Relaxed structures from a DFT study of gaseous YCl3; name: yttrium trichloride

They can include metastable forms and fragments. An ion may have rearranged or come apart. Learned potentials proposed many of the starting structures.

The cation of YCl3 (3 Cl and 1 Y atoms, charge +1, doublet), relaxed in ωB97X-D3(BJ):
4
pbc="F F F"
Y 0.372 -0.81 0.212
Cl -0.125 0.408 -1.909
Cl 1.218 1.535 0.062
Cl -1.464 -1.134 1.635

The anion of YCl3 (3 Cl and 1 Y atoms, charge -1, doublet), relaxed in ωB97X-D3(BJ):
4
pbc="F F F"
Y 0.291 -0.319 -0.077
Cl -0.742 0.11 -2.32
Cl 1.71 1.557 0.794
Cl -1.259 -1.349 1.603
